Relaxed surfaces of SrCaZn2Ni2 (Pmc21)

Miller indices refer to the conventional cell with roughly a = 4.3 Å, b = 7.4 Å, c = 7.2 Å. A slab's termination, or an adsorbate's site, needn't be the most stable one. Unless it was free, the lattice is the bulk crystal's, which may come from another functional.

A (011) slab (4 Ca, 8 Ni, 4 Sr and 8 Zn atoms), relaxed in r2SCAN with the first 12 atoms held:
24
Lattice="4.3577 0 0 0 10.3392 0 0 0 23.8437" pbc="T T F"
Ni 0 5.389 9.791
Zn 2.179 0.058 9.882
Zn 2.179 4.465 10.625
Ni 0 9.54 10.784
Sr 0 2.276 10.911
Ca 2.179 7.603 10.976
Sr 0 5.439 12.868
Ca 2.179 0.33 13.027
Zn 0 8.645 13.139
Ni 2.179 3.328 13.218
Ni 2.179 7.718 13.978
Zn 0 2.466 14.123
Sr 0 0.29 7.554
Ca 2.179 5.675 7.825
Zn 0 3.503 8.22
Ni 2.179 8.554 8.431
Ni 2.179 2.535 8.789
Zn 0 7.674 8.857
Ni 0 0.156 15.03
Zn 2.179 5.304 15.099
Ni 0 4.371 15.482
Zn 2.179 9.622 15.644
Ca 2.179 2.371 16.148
Sr 0 7.391 16.226

A (100) slab (6 Ca, 12 Ni, 6 Sr and 12 Zn atoms), relaxed in r2SCAN with the first 12 atoms held:
36
Lattice="7.2181 0 0 0 7.4027 0 0 0 26.2942" pbc="T T F"
Ca 3.69 0.382 12.058
Zn 1.248 2.383 12.058
Ni 5.92 2.395 12.058
Ni 2.311 5.007 12.058
Zn 4.857 5.019 12.058
Ca 0.081 7.021 12.058
Ni 1.296 1.139 14.237
Zn 5.966 1.146 14.237
Sr 3.534 3.252 14.237
Sr 7.143 4.151 14.237
Zn 2.357 6.256 14.237
Ni 4.905 6.263 14.237
Ca 3.694 0.623 7.583
Zn 1.447 3.181 7.578
Zn 5.056 4.221 7.578
Ca 0.085 6.78 7.583
Ni 6.48 2.23 8.01
Ni 2.871 5.173 8.01
Ni 1.071 1.308 9.407
Ni 4.68 6.095 9.407
Zn 5.854 0.896 9.862
Zn 2.245 6.506 9.862
Sr 3.515 3.209 10
Sr 7.124 4.194 10
Ca 3.732 0.367 16.28
Ca 0.123 7.036 16.28
Zn 1.321 2.666 16.48
Zn 4.93 4.737 16.48
Ni 6.045 2.333 16.89
Ni 2.436 5.07 16.89
Ni 0.569 1.432 18.326
Ni 4.178 5.97 18.326
Zn 5.681 0.417 18.647
Zn 2.072 6.985 18.647
Sr 3.496 2.915 18.842
Sr 7.105 4.487 18.842

A (112) slab (8 Ca, 16 Ni, 8 Sr and 16 Zn atoms), relaxed in r2SCAN with the first 24 atoms held:
48
Lattice="8.59 0 0 4.1688 10.4168 0 0 0 24.8947" pbc="T T F"
Zn 3.159 3.654 10.302
Ni 5.397 8.895 10.399
Sr 5.013 1.035 10.954
Ca 7.156 6.16 11.09
Ni 9.549 8.131 11.072
Zn 7.602 2.949 11.162
Ni 9.572 4.52 11.2
Zn 11.81 9.827 11.229
Sr 3.577 6.572 11.27
Ca 1.434 1.231 11.359
Ni 5.42 3.878 11.99
Zn 7.367 8.996 11.968
Zn 9.539 6.362 12.904
Ni 7.608 1.186 13.001
Sr 2.802 3.742 13.556
Ni 3.17 0.422 13.674
Ca 4.945 8.868 13.693
Zn 5.431 2.118 13.831
Zn 5.392 5.657 13.764
Ni 7.361 7.228 13.803
Sr 9.956 9.279 13.872
Ca 7.814 3.938 13.961
Zn 0.988 1.287 14.57
Ni 3.21 6.586 14.593
Zn 5.461 0.856 8.028
Sr 11.49 8.693 8.194
Ni 7.578 6.097 8.345
Ca 9.43 3.484 8.439
Sr 5.636 3.866 8.365
Zn 1.132 0.355 8.677
Ni 3.237 5.593 8.737
Zn 5.36 6.926 8.724
Ni 3.215 1.624 8.783
Ca 7.689 8.891 8.76
Ni 7.557 1.208 9.324
Zn 9.65 6.337 9.438
Zn 7.375 9.009 15.507
Ni 5.334 3.864 15.568
Ni 9.555 3.336 16.122
Ni 5.209 9.806 16.138
Zn 3.178 4.645 16.32
Zn 11.747 8.543 16.274
Ca 7.28 1.147 16.366
Sr 9.303 6.487 16.366
Ca 5.496 6.708 16.498
Ni 9.494 9.397 16.639
Sr 3.417 1.475 16.725
Zn 7.305 4.056 16.872

A (102) slab (8 Ca, 16 Ni, 8 Sr and 16 Zn atoms), relaxed in r2SCAN with the first 18 atoms held:
48
Lattice="7.4027 0 0 0 11.3163 0 0 0 26.0705" pbc="T T F"
Ni 6.263 1.475 11.088
Ni 1.139 7.133 11.088
Ca 0.382 3.929 11.542
Ca 7.021 9.587 11.542
Zn 1.146 0.798 11.905
Zn 6.256 6.457 11.905
Zn 5.019 3.184 12.441
Zn 2.383 8.842 12.441
Sr 4.151 0.048 12.811
Sr 3.252 5.706 12.811
Ni 2.395 2.506 13.259
Ni 5.007 8.164 13.259
Ni 6.263 4.831 13.868
Ni 1.139 10.49 13.868
Ca 7.021 1.627 14.321
Ca 0.382 7.285 14.321
Zn 1.146 4.155 14.685
Zn 6.256 9.813 14.685
Zn 3.761 4.782 8.342
Zn 3.642 10.441 8.342
Ca 0.259 0.548 8.687
Ca 7.143 6.206 8.687
Ni 1.241 3.838 8.754
Ni 6.162 9.496 8.754
Zn 6.323 3.27 9.171
Zn 1.079 8.928 9.171
Sr 3.347 2.199 9.936
Sr 4.056 7.857 9.936
Ni 2.271 5.453 9.995
Ni 5.131 11.111 9.995
Ni 4.99 4.867 10.405
Ni 2.412 10.525 10.405
Zn 2.437 0.847 15.296
Zn 4.966 6.505 15.296
Sr 4.119 3.394 15.523
Sr 3.284 9.052 15.523
Ni 4.959 0.317 16.177
Ni 2.444 5.976 16.177
Ni 1.227 2.501 16.654
Ni 6.176 8.159 16.654
Ca 6.99 4.952 17.006
Ca 0.413 10.611 17.006
Zn 6.414 1.88 17.331
Zn 0.988 7.538 17.331
Zn 2.328 4.292 17.853
Zn 5.075 9.95 17.853
Sr 3.363 1.314 18.526
Sr 4.04 6.972 18.526

A (121) slab (8 Ca, 16 Ni, 8 Sr and 16 Zn atoms), relaxed in r2SCAN with the first 24 atoms held:
48
Lattice="8.4315 0 0 -3.927 10.5103 0 0 0 24.7586" pbc="T T F"
Ni 2.267 6.136 10.328
Zn 4.27 0.976 10.458
Ca 6.537 2.887 10.714
Sr 4.44 8.248 10.705
Zn 1.181 3.915 10.771
Ni -0.823 9.3 10.868
Zn 4.447 5.193 11.246
Ni 6.451 0.046 11.39
Sr -0.902 6.29 11.381
Ca 1.195 1.026 11.486
Ni 3.362 2.975 11.694
Zn 1.357 8.374 11.804
Ni 0.015 3.488 12.955
Zn -1.909 8.838 13.085
Ca 4.285 0.239 13.341
Sr 2.188 5.599 13.333
Zn 7.36 1.267 13.399
Ni 5.356 6.651 13.495
Zn 2.195 2.545 13.874
Sr 5.278 3.642 14.008
Ni 0.272 7.908 14.018
Ca 3.447 8.888 14.113
Ni 1.11 0.327 14.322
Zn -0.895 5.725 14.431
Sr 2.071 0.322 7.85
Zn 6.591 3.263 7.865
Ni 4.377 8.864 8.004
Ca 0.32 5.287 8.103
Zn 3.756 6.545 8.348
Zn -2.029 7.576 8.409
Ni 5.399 1.339 8.482
Sr 1.348 8.842 8.667
Ca 3.495 3.547 8.848
Ni 0.315 2.609 8.934
Zn 7.571 0.465 9.049
Ni 5.78 5.302 9.044
Ni 6.381 0.529 15.501
Ni 2.777 4.006 15.773
Zn 4.163 6.263 15.774
Zn 1.144 9.095 15.923
Ca -1.942 8.156 16
Sr -0.243 2.963 16.129
Ni 6.396 5.411 16.399
Zn -3.864 10.38 16.464
Ni 3.322 8.364 16.67
Sr 3.391 1.243 16.796
Ca 1.267 6.273 16.866
Zn 4.57 4.236 17.269

A (112) slab (16 Ca, 32 Ni, 16 Sr and 32 Zn atoms), relaxed in r2SCAN with the first 42 atoms held:
96
Lattice="11.22 0 0 4.8368 15.9502 0 0 0 25.8086" pbc="T T F"
Ni 7.905 2.131 11.072
Ca 5.186 3.62 11.09
Ni 4.714 10.106 11.072
Ca 13.214 11.595 11.09
Zn 10.32 0.662 11.229
Ni 4.561 0.768 11.2
Zn 2.371 2.013 11.162
Zn 7.128 8.637 11.229
Ni 12.59 8.743 11.2
Zn 10.399 9.988 11.162
Sr 4.239 7.096 11.27
Sr 12.267 15.071 11.27
Ca 9.704 7.101 11.359
Ca 6.512 15.076 11.359
Ni 2.423 4.384 11.99
Zn 7.898 4.478 11.968
Ni 10.451 12.359 11.99
Zn 4.706 12.453 11.968
Zn 6.259 1.483 12.904
Zn 3.067 9.458 12.904
Ni 0.736 1.352 13.001
Ni 8.765 9.327 13.001
Sr 12.544 6.764 13.556
Sr 9.352 14.739 13.556
Ni 9.598 5.189 13.674
Ca 6.879 6.679 13.693
Ni 6.406 13.164 13.674
Ca 14.907 14.654 13.693
Zn 12.012 3.72 13.831
Ni 6.254 3.826 13.803
Zn 4.063 5.071 13.764
Zn 8.821 11.695 13.831
Ni 14.282 11.801 13.803
Zn 12.092 13.046 13.764
Sr 9.123 2.179 13.872
Sr 5.931 10.154 13.872
Ca 3.368 2.184 13.961
Ca 11.396 10.159 13.961
Ni 4.115 7.442 14.593
Zn 9.59 7.536 14.57
Ni 12.144 15.417 14.593
Zn 6.398 15.511 14.57
Zn 10.852 3.161 8.089
Sr 9.088 0.482 8.176
Sr 6.086 8.58 8.245
Sr 2.498 4.158 8.319
Sr 10.225 11.998 8.332
Ni 5.286 3.203 8.351
Ni 13.195 11.131 8.351
Ca 3.547 0.503 8.472
Ca 11.637 8.416 8.451
Zn 8.866 6.943 8.584
Zn 5.249 5.591 8.691
Ni 3.221 7.048 8.735
Zn 13.072 13.481 8.689
Zn 5.531 15.069 8.655
Ca 7.927 4.09 8.769
Ni 10.796 5.512 8.791
Ca 4.649 12.158 8.755
Ni 11.11 14.973 8.753
Ni 7.526 13.816 8.967
Ni 0.721 1.403 9.377
Zn 6.269 1.352 9.438
Zn 3.116 9.358 9.416
Ni 8.864 9.102 9.555
Ni 7.095 6.337 10.237
Zn 12.639 6.289 10.306
Ni 15.021 14.278 10.257
Zn 9.433 14.26 10.375
Sr 7.624 11.633 10.94
Sr 10.837 3.703 11.046
Ni 2.416 4.458 15.546
Zn 7.925 4.526 15.528
Zn 4.715 12.438 15.502
Ni 10.402 12.396 15.594
Ni 3.453 0.337 16.12
Ni 4.645 14.736 16.136
Ca 8.503 9.815 16.152
Zn 9.08 0.213 16.266
Zn 2.285 6.742 16.334
Ni 7.981 6.851 16.323
Zn 5.94 8.209 16.283
Ni 11.421 8.225 16.267
Zn 10.331 14.704 16.32
Ca 0.574 1.543 16.402
Sr 6.272 1.745 16.361
Sr 3.074 9.699 16.369
Ca 5.094 5.374 16.51
Ca 13.091 13.301 16.503
Ni 9.035 2.621 16.631
Ni 5.824 10.627 16.649
Sr 10.793 5.103 16.668
Sr 7.439 13.384 16.774
Zn 3.261 2.69 16.873
Zn 11.236 10.575 16.924
Zn 9.699 7.78 17.806

A (111) slab (8 Ca, 16 Ni, 8 Sr and 16 Zn atoms), relaxed in r2SCAN with the first 18 atoms held:
48
Lattice="8.4315 0 0 2.2522 8.2895 0 0 0 28.3626" pbc="T T F"
Ca 9.627 7.091 11.991
Ni 3.104 4.774 12.113
Ni 6.451 6.131 12.21
Sr 8.367 3.724 12.293
Ni 6.194 1.602 12.604
Zn 5.285 4.192 13.294
Sr 3.025 2.082 13.554
Zn 7.36 7.925 13.729
Zn 8.374 0.999 13.774
Ca 4.285 6.933 14
Zn 2.018 5.039 14.363
Ni 9.541 7.327 14.902
Ca 7.375 5.412 15.322
Ni 0.852 3.095 15.445
Ni 4.199 4.452 15.542
Sr 6.115 2.045 15.624
Ni 6.194 8.212 15.935
Zn 3.032 2.513 16.626
Zn 4.549 0.144 7.967
Ni 3.363 2.119 8.626
Sr 2.18 5.286 8.577
Ca 1.197 0.586 8.669
Ni 5.584 6.731 9.15
Ni 8.797 7.844 9.214
Ni 8.551 3.375 9.587
Zn 7.731 5.788 9.826
Sr 5.408 3.761 9.896
Zn 7.418 1.372 10.487
Zn 2.281 2.853 10.574
Ca 4.277 0.364 10.811
Zn 4.173 6.71 11.021
Ni 1.151 0.746 11.584
Sr 0.803 0.377 16.787
Zn 5.149 6.327 17.152
Zn 8.342 7.633 17.237
Ca 1.982 5.298 17.312
Zn 8.167 3.342 17.629
Ca 5.136 3.733 18.431
Ni 7.388 5.596 18.394
Ni 7.077 1.292 18.659
Ni 1.863 2.74 18.791
Sr 3.879 0.508 19.159
Ni 3.823 6.595 19.329
Zn 0.828 0.704 19.738
Zn 2.811 4.502 20.112
Zn 5.891 5.856 20.27
Sr 9.27 7.056 20.444
Ca 8.085 3.382 20.506

A (131) slab (10 Ca, 20 Ni, 10 Sr and 20 Zn atoms), relaxed in r2SCAN with the first 20 atoms held:
60
Lattice="8.4315 0 0 -1.6748 13.4184 0 0 0 25.411" pbc="T T F"
Ca 1.195 1.31 10.888
Ni 3.362 3.181 11.474
Zn 4.447 5.444 11.469
Sr 4.44 8.545 11.537
Sr 7.53 6.494 11.816
Ni -0.823 9.545 11.902
Zn 0.343 11.77 11.929
Ca 4.285 0.176 12.554
Zn 1.357 8.454 12.639
Ni 2.524 10.675 12.661
Zn 7.36 1.172 12.811
Ni 0.015 3.437 12.811
Ca 5.7 11.617 12.946
Ni 1.11 0.07 13.532
Zn 2.195 2.332 13.527
Sr 2.188 5.434 13.595
Sr 5.278 3.382 13.874
Ni 5.356 6.434 13.961
Zn 6.522 8.658 13.987
Ca 0.358 10.483 14.612
Sr 3.184 12.761 7.665
Zn 6.486 4.222 7.897
Zn 7.821 1.276 8.44
Ni 5.665 2.068 8.399
Ca 0.239 6.194 8.403
Ca 3.402 4.14 8.696
Ni 0.226 3.465 8.794
Zn 3.728 7.371 8.786
Ni 4.33 9.77 8.93
Zn 6.295 8.291 9.021
Sr 6.726 11.551 9.327
Ni 5.65 5.982 9.356
Sr 1.369 9.507 9.687
Zn 4.072 1.438 9.953
Ni 1.612 12.596 10.132
Ni 6.349 0.362 10.194
Ni 2.267 6.517 10.549
Zn 3.716 11.511 10.526
Ca 6.535 3.257 10.631
Zn 1.217 4.315 10.793
Zn 7.606 5.344 14.67
Ni 0.231 7.558 14.735
Zn 3.45 11.564 14.822
Ca 3.498 8.544 14.854
Ni 6.084 0.437 15.064
Zn 6.581 12.621 15.402
Ni 5.6 10.376 15.643
Sr -0.085 2.359 15.697
Ni 3.03 3.268 15.715
Sr 2.973 0.206 16.081
Zn 4.227 5.405 16.119
Ni 6.399 4.473 16.475
Zn 5.221 2.353 16.667
Ca 6.496 7.429 16.72
Ni 2.497 10.507 16.694
Zn 1.267 8.408 16.764
Ca 1.299 5.402 17.133
Ni 3.358 7.313 17.234
Zn 4.377 9.395 17.553
Sr 4.608 12.505 17.739

A (023) slab (12 Ca, 24 Ni, 12 Sr and 24 Zn atoms), relaxed in r2SCAN with the first 32 atoms held:
72
Lattice="4.3577 0 0 0 26.4876 0 0 0 29.4028" pbc="T T F"
Ca 2.179 0.364 12.019
Sr 0 12.826 12.341
Ni 2.179 23.772 12.376
Zn 2.179 15.029 12.488
Ni 2.179 3.268 12.791
Sr 0 5.406 12.86
Zn 2.179 20.993 12.916
Ca 2.179 18.038 13.444
Zn 0 2.246 13.511
Ni 0 19.976 13.634
Zn 0 8.497 13.752
Ni 0 26.239 13.867
Ca 2.179 10.504 14.036
Ni 2.179 7.425 14.394
Sr 0 22.967 14.359
Zn 2.179 25.17 14.505
Ni 2.179 13.408 14.809
Zn 2.179 4.646 14.933
Sr 0 15.547 14.877
Ca 2.179 1.691 15.461
Zn 0 12.386 15.528
Ni 0 3.629 15.651
Zn 0 18.638 15.769
Ni 0 9.892 15.884
Ca 2.179 20.645 16.054
Sr 0 6.619 16.376
Ni 2.179 17.565 16.411
Zn 2.179 8.823 16.522
Ni 2.179 23.549 16.826
Sr 0 25.687 16.895
Zn 2.179 14.786 16.95
Ca 2.179 11.832 17.478
Zn 0 4.839 7.47
Ca 2.179 7.229 7.671
Ni 2.179 4.772 8.468
Sr 0 11.564 8.614
Ni 2.179 9.472 9.308
Zn 0 8.418 9.392
Ni 0 5.85 9.62
Sr 0 2.809 9.932
Zn 0 14.574 9.892
Ca 2.179 16.784 9.953
Ni 2.179 13.57 10.317
Sr 0 21.685 10.682
Zn 2.179 4.883 10.762
Zn 2.179 11.114 10.95
Ni 2.179 19.481 11.128
Ni 0 9.898 11.368
Zn 0 18.524 11.371
Ca 2.179 7.916 11.455
Ni 0 16.094 11.786
Zn 0 24.729 11.906
Ni 0 13.891 17.297
Zn 0 22.358 17.406
Zn 0 2.143 17.871
Ca 2.179 4.153 18.035
Ni 0 19.974 17.959
Zn 2.179 19.024 18.4
Ni 2.179 0.952 18.504
Sr 0 16.685 18.518
Zn 2.179 24.953 19.012
Ni 0 23.942 19.117
Sr 0 9.059 19.152
Zn 0 5.621 19.527
Ca 2.179 21.925 19.476
Ni 2.179 6.822 19.612
Ni 0 3.292 20.044
Zn 2.179 2.374 20.405
Sr 0 0.11 20.671
Ni 0 7.222 21.179
Zn 2.179 8.086 21.632
Ca 2.179 5.022 21.667

A (010) slab (4 Ca, 8 Ni, 4 Sr and 8 Zn atoms), relaxed in r2SCAN:
24
Lattice="4.3577 0 0 0 7.2181 0 0 0 29.3065" pbc="T T F"
Sr 0 0.077 7.606
Zn 2.179 4.754 8.63
Ni 2.179 2.327 8.765
Ni 0 4.961 9.733
Zn 0 2.39 9.765
Ca 2.179 0.055 10.525
Ca 2.179 3.665 11.359
Ni 0 1.275 12.108
Zn 0 5.947 12.061
Zn 2.179 1.227 13.314
Ni 2.179 5.893 13.324
Sr 0 3.516 14.22
Sr 0 7.125 15.086
Ni 2.179 2.284 15.983
Zn 2.179 4.836 15.992
Zn 0 2.338 17.245
Ni 0 4.884 17.199
Ca 2.179 0.056 17.948
Ca 2.179 3.664 18.781
Zn 0 5.999 19.541
Ni 0 1.352 19.573
Ni 2.179 5.936 20.541
Zn 2.179 1.145 20.677
Sr 0 3.686 21.7

A (101) slab (6 Ca, 12 Ni, 6 Sr and 12 Zn atoms), relaxed in r2SCAN with the first 14 atoms held:
36
Lattice="7.4027 0 0 0 8.4315 0 0 0 26.567" pbc="T T F"
Zn 5.019 3.147 11.406
Ni 1.139 7.322 11.431
Ni 2.395 2.238 11.955
Zn 6.256 6.414 11.979
Sr 3.252 5.406 12.587
Ca 7.021 1.057 12.668
Zn 2.383 0.057 13.271
Ni 6.263 4.232 13.296
Zn 1.146 3.324 13.844
Ni 5.007 7.579 13.82
Sr 4.151 2.317 14.452
Ca 0.382 6.399 14.533
Zn 5.019 5.399 15.136
Ni 1.139 1.143 15.161
Zn 7.102 3.995 8.145
Ni 1.645 5.311 8.391
Sr 3.38 2.919 8.487
Ca 6.905 7.178 8.675
Zn 3.909 6.017 8.788
Ni 2.06 7.303 9.415
Ni 6.413 2.307 9.704
Ni 5.591 4.826 9.858
Zn 1.092 1.035 10.102
Sr 4.225 0.105 10.777
Ca 0.687 4.265 10.854
Zn 6.249 0.279 15.69
Ni 2.399 4.476 15.857
Sr 3.241 7.607 16.225
Ca 7.009 3.307 16.313
Zn 2.492 2.249 16.961
Ni 6.192 6.523 17.038
Ni 4.837 1.443 17.393
Zn 0.997 5.648 17.464
Ca 0.356 0.275 18.179
Sr 4.187 4.515 18.376
Zn 4.961 7.854 18.677

A (130) slab (10 Ca, 20 Ni, 10 Sr and 20 Zn atoms), relaxed in r2SCAN with the first 16 atoms held:
60
Lattice="7.2181 0 0 0 15.0235 0 0 0 24.771" pbc="T T F"
Ca 3.69 2.084 10.57
Sr 7.143 9.629 10.629
Sr 3.534 5.394 11.994
Ca 0.081 12.939 12.053
Ni 1.296 0.561 12.303
Zn 5.966 0.565 12.309
Zn 1.248 3.07 12.312
Ni 5.92 3.076 12.323
Ni 2.311 8.155 12.448
Zn 4.857 8.161 12.459
Zn 2.357 10.667 12.462
Ni 4.905 10.67 12.468
Ca 3.69 13.316 12.718
Sr 7.143 5.837 12.777
Sr 3.534 1.602 14.142
Ca 0.081 9.148 14.201
Ca 0.005 5.072 7.579
Zn 0.749 10.123 7.615
Sr 3.53 12.748 7.652
Zn 5.904 8.412 7.863
Zn 4.869 0.805 8.142
Zn 2.418 3.104 8.221
Ni 0.911 7.795 8.318
Ni 2.534 0.688 8.39
Ni 4.871 3.211 8.368
Ca 3.665 5.843 8.354
Ni 5.753 10.787 8.357
Sr 0.002 13.362 8.376
Ni 6.311 6.741 9.572
Sr 3.423 9.275 9.649
Ca 0.091 1.713 9.786
Ni 1.292 4.405 10.082
Zn 5.962 4.378 10.171
Ni 4.94 14.447 10.176
Zn 4.928 11.975 10.32
Zn 1.435 6.861 10.373
Zn 2.309 14.459 10.353
Ni 2.47 12.069 10.473
Ni 6.079 14.186 14.298
Zn 5.044 4.371 14.398
Zn 5.918 11.796 14.418
Zn 1.319 14.28 14.451
Zn 2.353 6.853 14.6
Ni 1.331 11.808 14.595
Ni 4.901 6.827 14.689
Ca 3.7 9.519 14.985
Sr 7.032 1.957 15.122
Ni 2.702 4.491 15.199
Ni 2.144 0.445 16.414
Ca 0.056 5.388 16.417
Ni 1.262 8.02 16.403
Ni 6.143 10.543 16.381
Sr 3.611 12.893 16.395
Ni 4.52 3.436 16.453
Zn 6.027 8.127 16.55
Zn 1.26 10.427 16.629
Zn 2.295 2.819 16.908
Sr 7.139 13.507 17.119
Zn 4.358 1.109 17.156
Ca 3.614 6.16 17.192
